Relaxed crystal structures

CaBi3O7 (Pnma), relaxed in r2SCAN+rVV10:
{"group": "Pnma", "cell": {"a": 10.886, "b": 10.943, "c": 5.587}, "sites": [["Ca", "4c", 0.1539, 0.25, 0.2043], ["Bi", "4c", 0.3621, 0.25, 0.7091], ["Bi", "8d", 0.1281, 0.0143, 0.6696], ["O", "4c", 0.047, 0.25, 0.8138], ["O", "8d", 0.0443, 0.0822, 0.3387], ["O", "8d", 0.2087, 0.6241, 0.9673], ["O", "8d", 0.2134, 0.6276, 0.4599]]}
